Relaxed surfaces of InIrO4 (P2/c)

Miller indices refer to the conventional cell with roughly a = 4.7 Å, b = 5.6 Å, c = 5.3 Å, beta = 94.0°. A slab's termination, or an adsorbate's site, needn't be the most stable one. Unless it was free, the lattice is the bulk crystal's, which may come from another functional.

A (110) slab with O added as an adsorbate (16 In, 16 Ir and 65 O atoms, net moment 1.6 μB), relaxed in r2SCAN with the first 48 atoms held:
97
Lattice="5.0912 7.3839 0 -5.5349 7.3839 0 0 0 29.6552" pbc="T T F"
O -4.992 6.753 5.89
O 0.321 6.753 5.89
O -2.66 5.604 6.963
O 2.653 5.604 6.963
Ir -4.358 6.452 7.506
Ir 0.955 6.452 7.506
O 0.004 4.62 7.6
O -3.619 8.311 7.644
O 1.694 8.311 7.644
O -0.218 12.004 7.6
In 1.053 2.868 7.992
In 0.831 10.252 7.992
O -2.317 3.254 8.423
O -2.539 10.638 8.423
Ir -1.684 5.137 8.524
O -0.748 6.922 8.494
O 4.565 6.922 8.494
Ir -1.906 12.521 8.524
In -1.957 8.594 8.931
In 3.356 8.594 8.931
O -3.408 5.939 9.262
O 1.905 5.939 9.262
O -0.013 2.193 9.623
O -0.235 9.577 9.623
O -0.975 4.863 10.292
O -1.197 12.247 10.292
O -3.02 8.416 10.729
O 2.293 8.416 10.729
In 0.814 5.728 11.079
In 0.592 13.112 11.079
O 1.618 3.637 11.301
O 1.396 11.021 11.301
Ir 0.859 1.888 11.372
Ir 0.637 9.272 11.372
O -0.11 0.16 11.451
O -0.332 7.544 11.451
O -0.882 2.346 12.242
In -1.863 4.244 12.237
O -2.768 6.202 12.221
O 2.545 6.202 12.221
O -1.104 9.73 12.242
In -2.085 11.628 12.237
Ir -2.014 7.973 12.408
Ir 3.299 7.973 12.408
O -0.065 5.085 13.035
O -3.727 8.774 13.028
O 1.586 8.774 13.028
O -0.287 12.469 13.035
O -2.935 4.01 14.139
O 2.387 3.98 14.144
O -1.267 7.671 14.127
O 4.063 7.679 14.12
Ir 0.675 4.792 14.759
Ir 0.441 12.171 14.77
In 0.761 1.158 14.899
O -0.247 3.045 14.919
In 0.521 8.51 14.927
O -0.48 10.411 14.916
O -3.895 6.556 14.969
O 1.441 6.557 14.951
O -1.011 5.213 15.744
O -1.245 12.599 15.686
Ir -2.008 3.492 15.786
O 2.35 9.124 15.824
Ir -2.193 10.866 15.81
O -2.965 9.118 15.869
In -2.147 7.047 16.07
In 3.203 7.052 16.053
O 1.681 4.362 16.433
O 1.407 11.675 16.464
O -0.093 0.59 16.847
O -0.37 7.904 16.875
O -1.15 3.078 17.527
O -1.359 10.565 17.549
O -3.183 6.77 17.909
O 2.139 7.084 17.895
In 0.543 4.013 18.143
In 0.363 11.529 18.391
O -0.827 13.27 18.385
Ir -4.904 7.593 18.589
Ir 0.333 7.623 18.649
O -0.625 5.815 18.668
O 1.293 2.06 18.833
O 0.932 9.469 18.838
In 2.914 9.717 19.147
O 2.142 4.505 19.307
In -2.307 9.994 19.343
O -2.922 4.356 19.48
Ir 3.039 6.206 19.458
O 4.063 8.03 19.584
O -1.362 8.081 19.582
Ir -2.228 6.224 19.666
O -3.989 6.985 20.123
O 1.411 7.04 20.164
O -0.982 11.427 20.413
O -1.535 12.645 20.864
O -1.787 5.986 21.32

A (110) slab (16 In, 16 Ir and 64 O atoms), relaxed in r2SCAN with the first 48 atoms held:
96
Lattice="5.0912 7.3839 0 -5.5349 7.3839 0 0 0 29.6552" pbc="T T F"
O -4.992 6.753 5.89
O 0.321 6.753 5.89
O -2.66 5.604 6.963
O 2.653 5.604 6.963
Ir -4.358 6.452 7.506
Ir 0.955 6.452 7.506
O 0.004 4.62 7.6
O -3.619 8.311 7.644
O 1.694 8.311 7.644
O -0.218 12.004 7.6
In 1.053 2.868 7.992
In 0.831 10.252 7.992
O -2.317 3.254 8.423
O -2.539 10.638 8.423
Ir -1.684 5.137 8.524
O -0.748 6.922 8.494
O 4.565 6.922 8.494
Ir -1.906 12.521 8.524
In -1.957 8.594 8.931
In 3.356 8.594 8.931
O -3.408 5.939 9.262
O 1.905 5.939 9.262
O -0.013 2.193 9.623
O -0.235 9.577 9.623
O -0.975 4.863 10.292
O -1.197 12.247 10.292
O -3.02 8.416 10.729
O 2.293 8.416 10.729
In 0.814 5.728 11.079
In 0.592 13.112 11.079
O 1.618 3.637 11.301
O 1.396 11.021 11.301
Ir 0.859 1.888 11.372
Ir 0.637 9.272 11.372
O -0.11 0.16 11.451
O -0.332 7.544 11.451
O -0.882 2.346 12.242
In -1.863 4.244 12.237
O -2.768 6.202 12.221
O 2.545 6.202 12.221
O -1.104 9.73 12.242
In -2.085 11.628 12.237
Ir -2.014 7.973 12.408
Ir 3.299 7.973 12.408
O -0.065 5.085 13.035
O -3.727 8.774 13.028
O 1.586 8.774 13.028
O -0.287 12.469 13.035
O -2.921 3.991 14.133
O 2.393 3.991 14.134
O -1.269 7.679 14.126
O 4.044 7.679 14.127
Ir 0.68 4.791 14.754
Ir 0.459 12.175 14.754
In 0.751 1.136 14.925
O -0.23 3.034 14.919
O -3.879 6.562 14.942
O 1.434 6.562 14.94
In 0.528 8.52 14.925
O -0.452 10.418 14.919
O -1.003 5.221 15.71
O -1.224 12.604 15.71
Ir -1.971 3.493 15.789
Ir -2.193 10.877 15.79
O -2.952 9.128 15.861
O 2.361 9.128 15.86
In -2.149 7.037 16.084
In 3.164 7.036 16.082
O 1.686 4.348 16.432
O 1.464 11.73 16.433
O -0.138 0.517 16.869
O -0.361 7.903 16.869
O -1.099 3.189 17.539
O -1.319 10.571 17.539
O -3.241 6.823 17.901
O 2.073 6.825 17.899
In 0.621 4.173 18.229
In 0.403 11.554 18.232
Ir -4.965 7.627 18.638
Ir 0.35 7.628 18.637
O 1.2 2.128 18.74
O -0.59 5.844 18.667
O 0.987 9.509 18.736
O -0.81 13.224 18.669
In -2.391 9.896 19.166
In 2.928 9.897 19.171
O -3.027 4.453 19.521
O 2.281 4.454 19.516
O -1.339 8.146 19.561
O 3.974 8.143 19.565
Ir -2.289 6.313 19.656
Ir 3.021 6.311 19.656
O -3.989 7.159 20.199
O 1.324 7.159 20.2
O -1.654 6.015 21.273
O 3.653 6.005 21.272

A (110) slab with O2H added as an adsorbate (1 H, 16 In, 16 Ir and 66 O atoms, net moment 0.9 μB), relaxed in r2SCAN with the first 48 atoms held:
99
Lattice="5.0912 7.3839 0 -5.5349 7.3839 0 0 0 29.6552" pbc="T T F"
O -4.992 6.753 5.89
O 0.321 6.753 5.89
O -2.66 5.604 6.963
O 2.653 5.604 6.963
Ir -4.358 6.452 7.506
Ir 0.955 6.452 7.506
O 0.004 4.62 7.6
O -3.619 8.311 7.644
O 1.694 8.311 7.644
O -0.218 12.004 7.6
In 1.053 2.868 7.992
In 0.831 10.252 7.992
O -2.317 3.254 8.423
O -2.539 10.638 8.423
Ir -1.684 5.137 8.524
O -0.748 6.922 8.494
O 4.565 6.922 8.494
Ir -1.906 12.521 8.524
In -1.957 8.594 8.931
In 3.356 8.594 8.931
O -3.408 5.939 9.262
O 1.905 5.939 9.262
O -0.013 2.193 9.623
O -0.235 9.577 9.623
O -0.975 4.863 10.292
O -1.197 12.247 10.292
O -3.02 8.416 10.729
O 2.293 8.416 10.729
In 0.814 5.728 11.079
In 0.592 13.112 11.079
O 1.618 3.637 11.301
O 1.396 11.021 11.301
Ir 0.859 1.888 11.372
Ir 0.637 9.272 11.372
O -0.11 0.16 11.451
O -0.332 7.544 11.451
O -0.882 2.346 12.242
In -1.863 4.244 12.237
O -2.768 6.202 12.221
O 2.545 6.202 12.221
O -1.104 9.73 12.242
In -2.085 11.628 12.237
Ir -2.014 7.973 12.408
Ir 3.299 7.973 12.408
O -0.065 5.085 13.035
O -3.727 8.774 13.028
O 1.586 8.774 13.028
O -0.287 12.469 13.035
O -2.943 4.002 14.142
O 2.397 3.982 14.15
O -1.272 7.676 14.118
O 4.06 7.676 14.12
Ir 0.679 4.794 14.758
Ir 0.441 12.172 14.775
In 0.751 1.164 14.909
O -0.248 3.048 14.909
O 1.446 6.557 14.929
In 0.531 8.517 14.914
O -0.486 10.412 14.927
O -3.906 6.559 14.957
O -1.018 5.228 15.712
O -1.232 12.6 15.719
Ir -1.993 3.504 15.792
O 2.379 9.129 15.812
Ir -2.193 10.864 15.822
O -2.972 9.11 15.864
In -2.172 7.045 16.07
In 3.192 7.045 16.057
O 1.676 4.348 16.432
O 1.416 11.69 16.465
O -0.369 7.875 16.805
O -0.107 0.553 16.865
O -1.084 3.167 17.522
O -1.428 10.596 17.573
O -3.233 6.769 17.912
O 2.102 6.883 17.859
In 0.62 4.113 18.209
In 0.337 11.513 18.391
O 1.079 9.444 18.475
O -0.642 5.846 18.648
Ir -4.928 7.634 18.619
Ir 0.348 7.629 18.567
O -0.831 13.287 18.605
O 1.283 2.12 18.802
In 2.931 9.877 19.151
In -2.357 9.998 19.404
O -2.96 4.415 19.51
O 2.168 4.58 19.503
O -1.354 8.09 19.461
O 4.024 8.168 19.549
Ir 2.997 6.374 19.615
Ir -2.23 6.279 19.655
O -3.96 7.115 20.15
O 1.303 7.203 20.159
O -0.63 10.777 20.254
O 3.635 6.094 21.247
O -1.774 6.053 21.307
O -0.505 11.234 21.599
H -0.95 12.114 21.569
